Relaxed structures: amorphous SiO2/HfO2 with an oxide layer of 50% B and 50% Ge

Each slab has the added oxide between SiO2 below and HfO2 above. Learned potentials melted, quenched and relaxed it. DFT then relaxed only its middle, for up to 12 steps.

A slab (B4Ge4Hf24O110Si24), relaxed in r2SCAN:
166
Lattice="10.5 0 0 0 10.5 0 0 0 29" pbc="T T F"
O 6.755 5.609 5.347
O 3.919 6.022 5.338
O 9.316 6.219 5.355
O 10.026 8.776 5.354
O 8.464 3.611 5.522
O 1.366 6.71 5.52
O 8.96 0.891 5.736
Si 8.218 5.173 5.921
Si 10.4 7.28 5.922
O 2.693 2.35 6.034
Si 5.292 5.45 6.021
O 5.055 3.831 6.089
O 0.951 0.298 6.202
Si 9.948 10.167 6.204
Si 8.991 2.382 6.441
Si 2.692 6.386 6.372
O 4.995 1.237 6.729
Si 4.161 2.634 6.706
O 0.071 2.704 6.713
Si 1.38 1.749 6.8
O 3.12 7.67 7.266
O 5.299 9.043 7.34
O 5.401 6.365 7.388
O 2.547 5.173 7.465
O 8.339 5.241 7.54
O 10.437 7.407 7.553
O 9.418 9.768 7.702
O 8.08 2.36 7.795
Si 5.199 0.071 7.855
Si 4.609 7.704 7.923
O 3.86 3.095 8.228
O 1.715 1.569 8.363
O 6.625 0.3 8.563
Si 9.597 8.398 8.552
O 3.906 0.121 8.833
Si 3.162 4.442 8.793
O 8.208 7.57 8.822
Si 7.299 1.691 9.008
Si 8.342 5.941 8.981
O 6.15 2.727 9.416
Si 2.911 1.19 9.546
O 4.55 7.677 9.521
O 4.427 4.804 9.735
O 9.499 5.238 9.844
O 6.972 5.583 9.788
O 1.958 4.407 9.923
O 10.405 8.77 9.891
O 8.257 1.41 10.225
Si 5.027 3.373 10.353
O 3.788 2.288 10.5
O 2.327 0.262 10.716
Si 4.228 7.357 11.073
O 2.83 6.524 11.205
O 10.344 0.6 11.397
Si 9.459 4.789 11.418
Si 1.923 5.199 11.367
Si 6.592 5.438 11.357
Si 10.41 9.459 11.37
Si 9.084 1.608 11.579
O 5.826 3.999 11.631
O 9.506 3.182 11.673
O 5.533 6.629 11.759
O 3.906 8.782 11.791
O 0.383 5.445 11.87
Si 2.664 9.813 11.984
O 8.075 5.383 12.086
O 9.071 8.928 12.1
O 1.262 9.021 12.158
O 2.513 4.393 12.687
O 8.194 1.066 12.826
O 3.028 0.227 13.273
Ge 8.422 9.891 13.419
O 6.969 9.118 13.902
Ge 1.804 4.86 14.212
O 1.533 6.556 14.392
O 0.223 4.132 14.527
O 9.717 10.109 14.573
Si 3.628 0.595 14.705
O 4.056 2.163 14.784
O 9.855 7.14 15.168
O 4.747 10.12 15.304
B 0.616 6.77 15.43
O 0.744 1.727 15.538
O 3.036 4.708 15.535
Hf 6.117 8.44 15.566
Ge 10.238 3.14 15.89
O 2.523 0.283 15.954
O 4.158 7.626 16.015
O 7.16 6.897 16.128
Ge 3.816 3.21 16.176
O 8.813 2.113 16.259
Hf 9.767 0.121 16.436
O 8.032 9.374 16.468
B 1.714 1.388 16.587
O 0.991 6.532 16.722
Hf 8.892 7.392 16.849
O 2.516 2.455 17.035
Hf 3.091 6.365 17.139
O 5.007 3.76 17.201
Hf 3.739 9.53 17.212
O 10.148 4.06 17.341
O 10.309 8.866 17.514
O 5.664 9.098 17.478
O 0.896 0.864 17.649
O 6.455 1.324 17.919
O 7.236 4.517 17.922
O 2.542 8.182 18.107
Hf 7.939 2.784 18.173
Hf 7.236 9.942 18.372
O 8.978 0.61 18.523
O 2.153 4.641 18.471
O 4.385 6.142 18.531
O 3.758 0.341 18.62
O 9.16 6.202 18.74
O 8.011 8.121 18.861
Hf 5.62 4.746 19.071
Hf 0.824 8.291 19.141
B 2.623 3.579 19.188
Hf 0.17 4.747 19.236
B 7.991 6.817 19.256
Hf 0.123 1.311 19.502
Hf 5.117 1.429 19.522
O 3.892 3.245 19.52
O 9.442 3.036 19.554
O 1.496 2.933 19.831
O 6.547 2.968 19.88
O 6.945 6.256 19.888
O 1.083 6.488 19.895
O 1.104 10.063 19.955
O 6.319 10.277 20.026
O 0.055 1.281 21.584
O 5.305 1.276 21.587
O 0.058 4.782 21.586
O 5.309 4.777 21.587
O 0.062 8.274 21.587
O 5.311 8.282 21.59
O 2.58 1.276 21.78
O 7.83 1.277 21.783
O 2.584 4.777 21.782
O 7.833 4.778 21.781
O 2.589 8.276 21.781
O 7.836 8.275 21.783
Hf 1.466 3.027 22.068
Hf 6.715 3.027 22.07
Hf 1.468 6.527 22.071
Hf 6.719 6.526 22.071
Hf 1.468 10.024 22.067
Hf 6.717 10.025 22.072
Hf 4.051 1.275 23.169
Hf 9.3 1.277 23.169
Hf 4.051 4.774 23.171
Hf 9.303 4.777 23.17
Hf 4.054 8.275 23.172
Hf 9.305 8.275 23.171
O 0.093 3.029 23.537
O 5.343 3.026 23.539
O 0.097 6.526 23.543
O 5.346 6.524 23.54
O 0.095 10.028 23.535
O 5.346 10.027 23.544
O 2.902 3.024 23.597
O 8.152 3.028 23.598
O 2.905 6.526 23.601
O 8.156 6.526 23.6
O 2.904 10.024 23.596
O 8.155 10.025 23.597

A slab (B4Ge4Hf24O110Si24), relaxed in r2SCAN:
166
Lattice="10.5 0 0 0 10.5 0 0 0 29" pbc="T T F"
O 10.09 9.16 5.306
O 9.346 1.275 5.39
O 10.116 6.56 5.375
O 9.196 4.045 5.521
O 2.081 8.043 5.615
Si 0.441 7.893 5.887
O 7.469 5.895 6.056
Si 9.2 10.285 6.081
Si 9.087 5.543 6.166
O 4.703 9.292 6.205
O 7.614 9.796 6.178
Si 9.341 2.633 6.31
O 5.853 1.203 6.372
O 4.55 5.86 6.362
Si 3.198 8.731 6.687
Si 6.062 10.117 6.717
O 5.995 3.833 6.833
Si 6.083 5.442 6.829
O 0.166 2.857 7.213
Si 6.465 2.39 7.315
O 8.076 2.392 7.29
O 2.293 9.936 7.281
O 0.282 7.858 7.528
O 10.027 10.475 7.487
O 1.754 5.787 7.63
Si 3.392 6.002 7.563
O 9.614 5.577 7.743
O 3.493 7.612 7.84
Si 1.002 10.329 8.181
O 6.267 6.156 8.272
Si 0.398 6.431 8.339
O 6.15 9.936 8.333
O 3.85 4.76 8.533
O 1.461 1.271 8.762
O 6.029 2.026 8.832
Si 0.568 2.601 8.755
O 1.543 3.768 9.372
Si 5.627 0.457 9.47
O 0.664 9.522 9.524
O 4.013 0.272 9.739
O 9.787 2.67 9.744
Si 6.869 6.406 9.749
Si 3.046 4.169 9.84
O 0.404 6.646 9.911
O 8.347 7.082 10.048
O 6.91 4.901 10.35
O 3.799 2.848 10.363
O 5.826 7.471 10.356
O 6.259 10.143 10.807
Si 9.731 7.207 10.896
Si 0.35 10.017 11.033
O 3.09 5.21 11.137
Si 9.58 2.386 11.326
Si 3.442 10.388 11.251
O 9.856 0.765 11.411
Si 5.651 8.691 11.402
O 10.036 8.685 11.52
O 4.056 8.94 11.61
O 1.85 10.373 11.567
O 8.189 3.076 11.81
Si 6.973 4.183 11.796
Si 4.247 2.561 11.902
O 5.676 3.274 12.064
O 4.168 0.993 12.196
O 9.796 6.253 12.201
O 0.19 3.092 12.286
O 3.079 3.228 12.816
Si 3.066 4.868 12.753
O 7.011 5.459 12.812
O 6.215 8.102 12.798
O 1.621 5.236 13.407
Ge 0.502 3.948 13.743
Si 6.785 6.851 13.678
O 4.189 5.344 13.771
Ge 9.788 6.839 13.856
O 8.225 7.445 14.119
O 0.388 8.173 14.182
O 5.108 2.744 14.639
O 9.912 5.164 14.58
O 0.786 10.487 14.599
B 0.009 9.399 14.675
O 3.412 1.014 15.081
B 3.99 2.249 15.143
O 0.615 2.895 15.118
O 6.036 6.501 15.052
O 7.309 4.147 15.197
O 8.126 1.132 15.273
Hf 5.257 4.715 15.389
O 9.348 9.514 15.471
Hf 1.641 1.276 15.841
O 3.184 3.147 15.931
B 8.718 0.147 16.007
Ge 7.606 2.666 16.004
O 9.711 6.973 16.446
Hf 9.81 5.056 16.696
O 6.174 2.739 17.03
O 8.983 3.078 17.102
O 4.385 5.078 17.325
O 3.418 8.912 17.289
O 1.207 10.046 17.337
O 8.787 0.127 17.359
B 2.119 8.915 17.483
O 1.108 5.032 17.65
Hf 9.885 8.519 17.648
Hf 2.785 3.704 17.821
O 5.128 0.17 17.885
O 1.614 2.012 17.85
O 1.362 7.836 17.869
O 8.253 5.297 17.972
Ge 5.504 1.76 18.349
O 8.098 8.485 18.515
O 4.174 2.712 18.867
O 5.897 7.279 19.046
Hf 4.518 9.066 19.002
Hf 8.445 3.38 19.119
Hf 8.126 0.038 19.313
Hf 1.006 0.682 19.314
O 7.021 1.817 19.284
Hf 4.742 5.709 19.257
Hf 1.403 6.327 19.325
O 9.975 7.049 19.264
O 9.687 1.725 19.404
Hf 7.931 6.638 19.395
O 3.293 7.199 19.44
O 2.794 4.718 19.682
O 10.089 9.75 19.676
O 6.576 4.724 19.785
O 2.804 10.003 19.759
O 9.872 4.465 19.87
O 6.37 9.745 19.897
O 1.172 0.623 21.427
O 4.683 0.618 21.431
O 8.183 0.622 21.429
O 1.167 5.871 21.424
O 4.683 5.868 21.426
O 8.171 5.873 21.427
O 1.172 3.347 21.618
O 4.675 3.342 21.616
O 8.173 3.346 21.62
O 1.177 8.597 21.613
O 4.68 8.594 21.619
O 8.178 8.596 21.624
Hf 2.924 4.461 21.905
Hf 6.424 4.465 21.91
Hf 9.921 4.465 21.908
Hf 2.928 9.713 21.91
Hf 6.431 9.713 21.913
Hf 9.928 9.717 21.911
Hf 1.173 1.88 23.009
Hf 4.676 1.88 23.01
Hf 8.175 1.88 23.01
Hf 1.174 7.131 23.004
Hf 4.677 7.127 23.008
Hf 8.177 7.128 23.012
O 2.925 0.589 23.378
O 6.432 0.59 23.382
O 9.928 0.589 23.384
O 2.924 3.029 23.435
O 6.421 3.031 23.439
O 9.923 3.032 23.437
O 2.925 5.838 23.37
O 6.426 5.838 23.383
O 9.922 5.839 23.38
O 2.925 8.278 23.436
O 6.425 8.28 23.441
O 9.931 8.28 23.437

A slab (B4Ge4Hf24O110Si24), relaxed in r2SCAN:
166
Lattice="10.5 0 0 0 10.5 0 0 0 29" pbc="T T F"
O 8.869 8.301 5.285
O 10.175 5.834 5.406
O 0.759 0.532 5.542
O 6.502 7.397 5.532
O 6.655 10.052 5.535
O 0.396 3.266 5.588
O 6.299 2.237 5.671
O 8.28 4 5.686
O 0.887 8.255 5.847
Si 7.415 8.677 5.929
Si 10.03 7.358 5.973
Si 9.808 4.388 6.08
O 5.803 4.938 6.084
Si 6.811 3.659 6.278
Si 0.844 1.93 6.393
Si 6.358 0.833 6.516
Si 0.954 9.727 6.528
Si 6.037 6.415 6.727
O 2.39 1.992 6.956
O 4.859 0.7 7.232
O 2.43 9.941 7.196
O 7.738 0.859 7.415
O 4.779 7.23 7.369
O 9.678 7.114 7.536
O 10.159 9.803 7.55
O 10.222 1.77 7.592
O 7.6 8.695 7.571
Si 3.263 0.778 7.666
O 9.866 4.404 7.695
O 6.827 3.411 7.874
O 7.197 6.24 7.886
Si 9.21 0.554 8.062
Si 8.287 7.394 8.304
O 2.878 5.903 8.436
O 4.265 3.652 8.693
Si 3.914 7.117 8.712
O 1.643 3.699 8.828
Si 5.823 3.407 9.14
Si 0.081 4.006 9.063
O 2.987 8.384 9.133
Si 2.978 4.479 9.19
O 3.184 0.955 9.267
O 8.986 0.311 9.627
O 5.989 1.946 9.818
O 8.495 7.551 9.884
O 10.109 2.775 10.016
O 10.363 5.3 10.016
O 4.678 6.754 10.126
O 0.493 8.32 10.212
O 6.231 4.487 10.288
Si 2.074 8.472 10.483
O 3.129 4.755 10.793
Si 2.934 0.851 10.86
Si 9.64 7.899 10.999
O 2.39 9.873 11.212
Ge 8.7 0.25 11.336
O 1.787 1.889 11.337
Si 3.679 6.191 11.324
Si 5.888 1.532 11.385
Si 0.283 2.472 11.485
O 2.472 7.253 11.463
O 4.345 1.092 11.649
Si 9.881 5.098 11.559
O 6.99 0.378 11.681
O 8.43 4.413 11.659
Si 6.847 4.284 11.782
O 9.141 9.161 11.879
O 9.836 6.65 12.045
O 9.748 1.397 12.151
O 0.333 3.941 12.226
O 6.312 2.829 12.277
O 4.259 6.078 12.805
O 6.483 5.362 12.921
B 5.388 5.886 13.529
O 1.874 2.556 14.384
O 8.685 8.866 14.704
O 5.422 6.247 14.833
B 10.011 8.733 15.056
O 4.456 1.624 15.229
O 1.485 4.827 15.203
O 0.116 7.555 15.202
O 7.153 0.571 15.272
B 1.74 3.543 15.38
O 0.237 9.898 15.37
Ge 2.81 1.659 15.591
Si 7.667 9.627 15.693
O 6.77 3.657 15.8
O 9.334 4.783 16.006
O 6.345 8.8 16.244
O 2.353 0.092 16.29
Hf 6.071 1.894 16.343
Hf 0.334 5.954 16.336
B 1.114 9.956 16.381
O 2.093 2.944 16.637
Hf 5.276 7.086 16.562
Ge 7.762 4.763 16.655
O 3.521 7.936 16.662
O 8.452 9.706 17.144
O 7.248 6.333 17.276
O 0.983 9.417 17.641
O 4.783 0.286 17.766
O 5.05 2.897 17.901
O 7.29 1.292 17.963
O 4.794 5.516 18.041
O 9.908 7.007 17.986
O 1.176 5.184 18.067
Hf 3.233 9.378 18.079
O 7.717 4.135 18.386
Hf 6.555 9.758 18.354
O 5.077 8.265 18.675
Hf 9.652 9.167 18.68
Ge 5.918 4.165 18.833
O 10 2.699 19.237
O 7.723 8.313 19.156
O 2.59 7.808 19.294
Hf 1.207 3.631 19.395
Hf 8.281 6.445 19.405
Hf 4.488 1.536 19.547
Hf 8.197 1.963 19.619
O 2.829 2.625 19.56
Hf 0.925 6.678 19.576
Hf 4.249 6.654 19.623
O 9.32 0.204 19.828
O 3.17 10.442 19.835
O 6.284 5.624 20.002
O 6.239 0.178 20.065
O 6.211 2.9 20.095
O 9.912 5.274 20.079
O 2.648 5.357 20.097
O 10 7.963 20.198
O 1.043 1.347 21.669
O 4.546 1.342 21.668
O 8.051 1.346 21.672
O 1.047 6.597 21.681
O 4.549 6.592 21.677
O 8.054 6.595 21.677
O 1.05 4.07 21.877
O 4.546 4.066 21.866
O 8.051 4.069 21.871
O 1.051 9.317 21.869
O 4.552 9.315 21.863
O 8.055 9.318 21.866
Hf 2.801 10.432 22.148
Hf 2.799 5.184 22.164
Hf 6.299 5.183 22.158
Hf 9.801 5.186 22.165
Hf 6.303 10.433 22.152
Hf 9.802 10.436 22.155
Hf 1.048 2.595 23.259
Hf 4.547 2.595 23.254
Hf 8.049 2.597 23.259
Hf 4.552 7.849 23.258
Hf 8.053 7.849 23.259
Hf 1.051 7.851 23.264
O 2.797 1.301 23.619
O 6.298 1.302 23.625
O 9.799 1.304 23.629
O 2.801 6.556 23.635
O 6.304 6.553 23.629
O 9.8 6.556 23.639
O 2.8 3.743 23.691
O 6.295 3.743 23.681
O 9.798 3.746 23.691
O 2.804 8.998 23.682
O 6.302 8.995 23.68
O 9.802 9 23.686

A slab (B4Ge4Hf24O110Si24), relaxed in r2SCAN:
166
Lattice="10.5 0 0 0 10.5 0 0 0 29" pbc="T T F"
O 4.819 0.511 5.273
O 2.461 5.691 5.437
O 5.513 8.206 5.425
O 1.726 8.403 5.54
O 7.354 10.024 5.541
O 10.147 10.12 5.513
O 2.208 0.648 5.601
O 3.628 3.132 5.627
O 5.112 5.533 5.614
O 7.657 6.452 5.578
O 10.402 6.494 5.807
Si 3.611 1.467 5.95
Si 5.764 9.775 5.868
Si 3.704 4.766 6.04
Si 6.106 6.777 6.017
Si 1.202 9.896 6.02
Si 1.471 6.856 6.075
Si 8.765 9.824 6.358
Si 8.962 6.721 6.549
O 8.879 8.307 6.954
O 8.666 0.412 7.547
O 5.441 9.821 7.476
O 3.866 1.414 7.55
O 6.324 6.992 7.622
O 1.096 9.805 7.624
O 8.414 3.063 7.695
O 3.632 4.993 7.66
O 1.766 6.825 7.684
O 8.94 5.704 7.829
Si 7.987 1.631 8.344
Si 5.03 0.634 8.367
O 6.371 1.542 8.417
Si 3.048 6.274 8.505
Si 8.961 4.293 8.625
O 4.09 7.516 8.703
O 1.021 1.566 8.758
O 0.04 3.918 8.986
Si 5.55 6.872 9.04
Si 1.163 10.472 9.068
O 5.367 5.317 9.591
O 8.914 1.815 9.7
Si 10.491 2.402 9.688
O 4.828 0.44 9.92
O 2.483 10.07 9.913
O 8.129 4.515 9.985
O 2.51 6.038 10.023
O 10.475 10.118 10.125
O 6.128 7.68 10.288
O 7.921 9.498 10.434
O 0.407 1.987 11.225
O 4.752 2.851 11.217
Ge 5.118 4.595 11.196
Si 7.407 8.101 11.157
Si 5.004 1.225 11.327
O 8.307 6.773 11.365
Si 8.064 5.158 11.462
Si 2.821 6.643 11.51
Si 2.752 9.813 11.513
Si 0.068 0.4 11.57
O 3.204 8.244 11.626
O 6.53 0.957 11.874
Si 7.691 10.317 11.86
O 3.854 0.377 12.132
O 6.599 4.825 12.071
O 3.986 5.621 12.056
O 1.345 10.184 12.303
O 9.153 0.317 12.375
O 9.141 4.419 12.411
O 1.472 6.525 12.378
O 7.155 8.914 12.579
B 1.104 6.468 13.691
Ge 9.721 4.8 14.003
O 10.233 6.476 13.956
O 0.638 3.947 14.499
O 1.983 6.259 14.704
O 8.533 4.435 15.227
O 2.634 0.368 15.82
O 5.961 4.955 15.759
Hf 1.553 4.844 16.021
O 3.032 3.192 16.226
O 2.893 8.509 16.188
Ge 7.571 5.271 16.366
B 2.147 9.652 16.356
O 5.451 7.594 16.455
O 7.741 7.001 16.571
Ge 2.03 1.748 16.679
O 0.565 2.689 16.857
Hf 4.77 3.991 16.882
Si 3.896 7.482 16.949
O 5.857 2.351 16.995
O 0.076 5.673 16.987
O 3.461 5.884 16.96
O 0.987 9.766 17.046
B 6.648 7.615 17.11
O 5.437 10.482 17.083
B 6.144 1.089 17.403
O 7.511 4.69 18.055
O 6.775 8.198 18.387
O 7.085 0.838 18.453
O 2.094 1.442 18.461
O 4.063 8.146 18.457
O 9.457 7.938 18.645
O 9.852 0.884 18.828
O 1.44 4.457 18.786
Hf 0.234 6.302 18.834
O 1.502 7.841 18.766
Hf 0.27 2.684 18.926
O 4.615 3.959 18.92
Hf 0.171 9.507 18.873
Hf 5.393 9.701 18.942
O 4.672 1.211 19.297
Si 5.02 2.677 19.841
O 9.02 2.962 19.964
Hf 7.726 4.623 20.046
Hf 8.209 0.908 20.096
O 9.17 5.969 20.105
Hf 7.989 7.905 20.119
Hf 2.885 7.862 20.215
Hf 2.819 0.914 20.301
Hf 2.823 4.615 20.279
O 3.912 6.2 20.348
O 9.129 9.633 20.418
O 3.898 9.659 20.408
O 6.479 2.79 20.534
O 1.373 9.852 20.525
O 6.652 9.697 20.577
O 1.296 2.538 20.652
O 1.38 6.191 20.684
O 6.705 6.284 20.652
O 3.812 2.794 20.908
O 2.497 0.973 22.293
O 7.749 0.974 22.311
O 2.492 4.472 22.293
O 7.744 4.477 22.311
O 2.498 7.986 22.294
O 7.753 7.983 22.312
O 5.223 0.976 22.503
O 10.467 0.973 22.498
O 5.219 4.477 22.497
O 10.464 4.472 22.494
O 5.224 7.978 22.503
O 10.47 7.975 22.499
Hf 1.08 2.724 22.777
Hf 6.335 2.726 22.793
Hf 1.079 6.224 22.776
Hf 6.334 6.227 22.794
Hf 1.084 9.726 22.78
Hf 6.339 9.727 22.797
Hf 3.744 0.975 23.884
Hf 9.001 0.971 23.894
Hf 3.743 4.475 23.882
Hf 8.998 4.472 23.893
Hf 3.746 7.979 23.882
Hf 9.003 7.974 23.894
O 2.45 6.228 24.245
O 2.449 2.727 24.25
O 4.889 2.728 24.311
O 7.703 2.725 24.267
O 10.146 2.722 24.312
O 4.889 6.226 24.313
O 7.704 6.226 24.267
O 10.146 6.22 24.309
O 2.453 9.73 24.255
O 4.893 9.726 24.316
O 7.707 9.726 24.273
O 10.15 9.723 24.314

A slab (B4Ge4Hf24O110Si24), relaxed in r2SCAN:
166
Lattice="10.5 0 0 0 10.5 0 0 0 29" pbc="T T F"
O 3.032 5.545 5.329
O 3.666 2.724 5.406
O 1.016 7.548 5.364
O 8.821 7.913 5.63
O 10.329 9.98 5.554
O 4.324 0.111 5.79
O 6.169 8.656 5.754
O 1.853 0.997 5.937
O 6.963 6.157 5.994
Si 2.386 6.914 6.011
O 3.54 8.05 5.992
Si 10.304 8.427 6.032
O 9.912 2.078 6.051
Si 3.625 4.202 6.096
Si 3.38 1.358 6.258
Si 7.364 7.682 6.298
Si 4.714 9.126 6.335
Si 0.332 0.782 6.373
O 7.902 3.769 6.482
O 5.187 4.408 6.463
O 10.488 4.592 6.774
Si 6.7 4.818 6.84
Si 9.413 3.357 6.918
O 2.556 3.998 7.319
O 1.871 6.428 7.495
Si 1.29 4.928 7.731
O 10.494 8.426 7.663
O 3.558 1.579 7.864
O 7.48 7.823 7.897
O 4.841 9.188 7.937
O 0.295 0.471 7.976
O 7.197 10.34 8.079
O 9.469 2.91 8.479
O 6.757 5.049 8.451
Si 10.331 9.633 8.752
Si 7.659 9.011 8.948
Si 5.759 10.145 8.873
O 4.723 3.605 9.079
Si 4.19 2.101 9.272
O 0.862 4.508 9.254
O 5.393 1.047 9.49
Si 5.656 4.836 9.647
O 1.158 9.363 9.602
O 9.053 9.332 9.658
Si 10.298 3.374 9.798
O 6.399 9.09 9.982
O 4.657 6.062 10.079
O 0.571 2.115 10.514
O 3.458 1.987 10.72
O 9.277 4.003 10.885
O 6.64 4.58 10.92
O 2.878 8 10.95
Si 1.51 8.836 11.053
O 8.564 6.523 11.156
Si 3.943 6.824 11.352
Si 8.112 4.965 11.461
O 0.359 7.86 11.609
Si 0.394 1.026 11.716
O 1.443 10.275 11.845
O 9.331 0.65 11.87
O 4.345 10.302 11.935
Si 4.033 1.393 12.144
O 3.163 5.727 12.236
Si 9.461 7.399 12.207
O 5.081 7.679 12.16
O 5.293 2.203 12.721
O 7.578 2.207 12.835
O 8.604 8.603 12.838
Si 4.96 9.132 12.865
O 8.038 4.879 13.098
O 2.893 1.586 13.24
O 0.447 1.689 13.244
O 6.36 9.736 13.387
Ge 9.056 1.512 13.484
B 6.406 2.314 13.509
O 9.769 6.468 13.498
Ge 2.766 5.247 13.886
B 8.846 5.564 13.957
Si 7.786 9.337 13.985
O 1.206 4.498 14.101
O 4.05 8.875 14.189
Ge 1.801 1.008 14.439
O 4.083 4.244 14.415
O 8.498 0.173 14.569
O 0.953 10.01 14.825
O 6.387 2.527 14.895
O 9.293 2.652 14.899
O 2.735 6.564 15.011
O 8.776 5.42 15.306
O 7.492 8.343 15.299
O 1.376 2.189 15.64
O 3.285 0.535 15.665
Hf 0.28 3.988 15.791
Ge 4.028 9.469 15.806
Hf 5.097 3.903 16.061
B 0.594 9.716 16.142
O 10.346 8.607 16.321
Hf 7.97 2.43 16.439
B 6.939 8.896 16.498
O 0.468 6 16.645
Hf 9.252 7.011 16.57
O 5.677 9.459 16.594
Hf 2.533 6.513 16.977
O 3.291 8.452 17.033
O 6.884 3.949 17.118
O 4.316 2.598 17.151
O 4.236 5.37 17.161
O 0.975 10.464 17.221
Hf 2.535 1.822 17.327
O 9.357 3.555 17.328
O 1.735 3.906 17.255
O 7.786 8.796 17.534
O 7.867 1.13 17.945
O 8.504 6.284 18.22
O 3.318 0.331 18.441
Hf 8.037 4.551 18.878
O 2.182 5.964 18.878
O 1.239 1.951 18.964
O 4.679 7.198 19.003
Hf 4.321 9.135 19.026
Hf 7.98 10.113 19.15
Hf 1.169 4.186 19.184
Hf 4.358 5.303 19.321
Hf 1.22 10.463 19.303
O 9.848 9.605 19.627
O 6.165 4.356 19.663
O 6.205 9.457 19.741
O 2.99 3.797 19.84
O 9.728 4.006 19.816
O 2.515 8.978 19.85
O 0.986 0.009 21.434
O 4.493 0.011 21.429
O 7.996 0.005 21.438
O 0.982 5.256 21.434
O 4.491 5.256 21.43
O 7.987 5.255 21.434
O 0.986 2.731 21.623
O 4.489 2.734 21.623
O 7.987 2.727 21.623
O 0.99 7.984 21.626
O 4.494 7.986 21.614
O 7.996 7.981 21.625
Hf 2.737 3.852 21.916
Hf 6.24 3.852 21.917
Hf 9.735 3.85 21.916
Hf 2.743 9.103 21.912
Hf 6.247 9.103 21.912
Hf 9.743 9.104 21.923
Hf 0.988 1.267 23.015
Hf 4.49 1.268 23.012
Hf 7.989 1.267 23.019
Hf 0.987 6.518 23.015
Hf 4.49 6.521 23.007
Hf 7.989 6.516 23.016
O 2.738 2.42 23.443
O 6.238 2.421 23.447
O 9.737 2.419 23.444
O 2.738 5.231 23.38
O 6.24 5.23 23.386
O 9.737 5.227 23.386
O 2.744 7.67 23.437
O 6.238 7.671 23.438
O 2.745 10.479 23.38
O 6.241 10.48 23.382
O 9.743 10.478 23.395
O 9.74 7.668 23.451
